Relaxed surfaces of Ti4Ge3Sb5 (P-42m)

Miller indices refer to the conventional cell with roughly a = 5.3 Å, c = 8.2 Å. A slab's termination, or an adsorbate's site, needn't be the most stable one. Unless it was free, the lattice is the bulk crystal's, which may come from another functional.

A (001) slab (6 Ge, 10 Sb and 8 Ti atoms), relaxed in r2SCAN:
24
Lattice="5.3386 0 0 0 5.3386 0 0 0 29.3014" pbc="T T F"
Sb 1.313 1.313 7.431
Sb 4.026 4.026 7.431
Ti 3.959 1.38 8.438
Ti 1.38 3.959 8.438
Sb 0 0 10.531
Ge 2.669 0 10.546
Ge 0 2.669 10.546
Ge 2.669 2.669 10.544
Ti 1.364 1.364 12.589
Ti 3.975 3.975 12.589
Sb 4.009 1.33 13.691
Sb 1.33 4.009 13.691
Sb 1.33 1.33 15.61
Sb 4.009 4.009 15.61
Ti 3.975 1.364 16.712
Ti 1.364 3.975 16.712
Sb 0 0 18.771
Ge 2.669 0 18.755
Ge 0 2.669 18.755
Ge 2.669 2.669 18.757
Ti 1.38 1.38 20.863
Ti 3.959 3.959 20.863
Sb 4.026 1.313 21.87
Sb 1.313 4.026 21.87

A (100) slab (12 Ge, 20 Sb and 16 Ti atoms), relaxed in r2SCAN:
48
Lattice="8.2534 0 0 0 10.6772 0 0 0 25.3772" pbc="T T F"
Sb 8.22 0.074 7.263
Ge 8.155 7.912 7.632
Sb 2.807 6.662 8.507
Sb 2.931 1.349 8.583
Sb 5.235 3.988 8.629
Sb 5.384 9.324 8.569
Ti 6.199 1.322 8.915
Ti 6.18 6.672 8.895
Ti 1.965 9.327 8.853
Ti 2.152 3.988 8.955
Ge 0.012 5.359 9.722
Ge 8.25 2.665 9.895
Ge 0.013 0.021 10.028
Ge 0.007 8.024 10.164
Ti 2.08 1.386 11.329
Ti 6.132 3.954 11.35
Ti 2.101 6.71 11.306
Sb 3.204 9.35 11.316
Ti 6.184 9.322 11.346
Sb 5.044 1.322 11.379
Sb 3.195 4.02 11.416
Sb 5.063 6.68 11.381
Ge 8.243 2.678 12.555
Sb 8.246 5.343 12.568
Sb 0.008 0.004 12.809
Ge 0.01 8.016 12.822
Sb 3.191 1.341 13.996
Ti 2.069 3.983 14.031
Sb 3.21 6.661 13.999
Ti 6.174 6.725 14.048
Ti 2.121 9.292 14.028
Sb 5.059 9.359 13.961
Ti 6.153 1.371 14.071
Sb 5.05 4.011 14.061
Ge 8.247 2.685 15.213
Ge 8.24 5.359 15.349
Ge 0.003 8.003 15.483
Ge 8.241 0.021 15.655
Ti 6.102 9.326 16.422
Ti 2.073 1.334 16.482
Ti 6.288 3.989 16.524
Ti 2.054 6.661 16.462
Sb 3.019 9.326 16.748
Sb 2.87 3.986 16.808
Sb 5.322 6.688 16.794
Sb 5.447 1.323 16.87
Ge 0.099 2.574 17.745
Sb 0.033 5.413 18.114

A (101) slab (9 Ge, 15 Sb and 12 Ti atoms), relaxed in r2SCAN with the first 12 atoms held:
36
Lattice="5.3386 0 0 0 9.8295 0 0 0 27.1128" pbc="T T F"
Sb 4.008 9.018 11.833
Ti 1.365 0.136 12.404
Ge 0 2.581 12.432
Ge 2.669 2.581 12.432
Ti 1.365 5.025 12.46
Sb 4.008 5.973 13.032
Sb 1.33 7.573 14.067
Sb 0 1.131 14.674
Ge 2.669 1.131 14.674
Ti 3.973 3.609 14.65
Ti 3.973 8.483 14.697
Sb 1.33 4.519 15.28
Sb 4.084 1.947 7.408
Ge 0.094 5.448 7.677
Ge 2.692 5.381 8.011
Sb 4.039 8.786 8.02
Ti 1.455 2.918 8.06
Ti 1.365 7.792 8.206
Sb 1.346 0.555 9.568
Sb 0.004 4.083 10.111
Ti 3.998 1.529 10.224
Ge 2.68 4.009 10.222
Ti 3.967 6.534 10.179
Sb 1.331 7.378 10.862
Sb 4.004 6.169 16.263
Ti 1.379 2.155 16.931
Ti 1.343 7.083 16.889
Ge 2.673 9.523 16.891
Ge 0.022 9.447 17.018
Sb 4.017 3.16 17.51
Ti 3.984 5.69 18.912
Ti 3.976 0.794 18.968
Ge 2.704 8.115 19.025
Sb 1.332 4.683 19.068
Sb 0.019 8.091 19.605
Sb 1.325 1.76 19.704

A (201) slab (15 Ge, 25 Sb and 20 Ti atoms), relaxed in r2SCAN:
60
Lattice="5.3386 0 0 0 17.3487 0 0 0 26.1844" pbc="T T F"
Sb 4.099 9.663 7.322
Sb 5.288 15.545 7.522
Sb 1.186 1.493 7.554
Ti 3.865 0.677 7.683
Ge 0.059 6.875 7.652
Ti 1.423 9.255 7.676
Ge 2.695 6.879 7.993
Ge 2.648 15.625 8.133
Sb 4.138 3.623 8.279
Sb 1.287 12.203 8.289
Ti 1.481 4.511 8.729
Ti 3.942 13.264 8.805
Ti 1.309 17.214 9.936
Ti 3.958 8.568 9.959
Sb 3.968 0.933 10.333
Sb 1.332 9.642 10.319
Sb 0.048 6.221 10.431
Ge 5.317 14.901 10.413
Ge 2.711 6.19 10.546
Ge 2.652 14.859 10.566
Sb 1.349 2.713 10.853
Sb 3.993 11.376 10.854
Ti 3.996 3.802 11.184
Ti 1.362 12.481 11.162
Ti 1.37 7.755 12.5
Ti 3.946 16.447 12.469
Sb 1.3 0.117 12.768
Sb 4.018 8.795 12.785
Ge 0.023 5.389 13.092
Ge 2.685 5.389 13.092
Ge 2.653 14.063 13.092
Sb 5.324 14.063 13.092
Sb 4.018 1.982 13.399
Sb 1.3 10.661 13.417
Ti 1.37 3.022 13.684
Ti 3.946 11.679 13.715
Ti 3.996 6.975 15
Ti 1.362 15.645 15.023
Sb 1.349 8.064 15.332
Sb 3.993 16.75 15.33
Ge 2.711 4.587 15.639
Ge 2.652 13.267 15.619
Sb 0.048 4.557 15.753
Ge 5.317 13.226 15.771
Sb 1.332 1.135 15.865
Sb 3.968 9.844 15.852
Ti 3.958 2.209 16.225
Ti 1.309 10.912 16.248
Ti 3.942 14.862 17.38
Ti 1.481 6.267 17.456
Sb 4.138 7.154 17.906
Sb 1.287 15.923 17.895
Ge 2.648 12.501 18.052
Ge 2.695 3.899 18.192
Ti 1.423 1.523 18.509
Ge 0.059 3.903 18.532
Ti 3.865 10.1 18.501
Sb 1.186 9.284 18.63
Sb 5.288 12.581 18.662
Sb 4.099 1.114 18.863
